Relaxed surfaces of Re3Se4F (P-1)

Miller indices refer to the conventional cell with roughly a = 6.6 Å, b = 6.6 Å, c = 8.6 Å, alpha = 65.4°, beta = 75.4°, gamma = 86.2°. A slab's termination, or an adsorbate's site, needn't be the most stable one. Unless it was free, the lattice is the bulk crystal's, which may come from another functional.

A (001) slab (4 F, 12 Re and 16 Se atoms), relaxed in r2SCAN+rVV10:
32
Lattice="6.6071 0 0 0.4744 6.6104 0 0 0 29.0731" pbc="T T F"
F 0.919 0.933 7.29
Se 6.328 4.984 8.335
Se 4.901 1.754 8.923
Re 0.436 0.456 9.079
Se 2.997 5.626 9.275
Se 1.743 2.45 9.958
Re 5.355 6.247 10.286
Re 0.94 4.872 10.547
Re 6.123 1.759 11.128
Re 1.711 0.379 11.39
Se 5.325 4.184 11.733
Se 4.072 0.997 12.386
Re 6.631 6.174 12.598
Se 2.167 4.873 12.754
Se 0.74 1.657 13.328
F 6.156 5.707 14.418
F 4.585 2.925 14.655
Se 2.919 0.365 15.745
Se 1.967 3.76 16.319
Re 4.11 2.459 16.475
Se 6.195 1.025 16.687
Se 5.416 4.449 17.34
Re 1.948 1.642 17.683
Re 4.144 0.263 17.945
Re 3.194 3.76 18.526
Re 5.385 2.386 18.787
Se 2.391 6.182 19.115
Se 1.136 3.007 19.798
Re 3.223 1.566 19.994
Se 5.365 0.268 20.15
Se 4.413 3.648 20.738
F 2.74 1.089 21.783
